Relaxed crystal structures

Hf20Si12ON3 (P-31m), no spin, relaxed in r2SCAN:
{"group": "P-31m", "cell": {"a": 7.799, "c": 11.036}, "sites": [["Hf", "2c", "1/3", "2/3", 0], ["Hf", "2d", "1/3", "2/3", 0.5], ["Hf", "4h", "1/3", "2/3", 0.2498], ["Hf", "6k", 0.2397, 0, 0.128], ["Hf", "6k", 0.7643, 0, 0.3752], ["Si", "6k", 0.5967, 0, 0.1252], ["Si", "6k", 0.4052, 0, 0.3751], ["O", "1a", 0, 0, 0], ["N", "1b", 0, 0, 0.5], ["N", "2e", 0, 0, 0.2474]]}
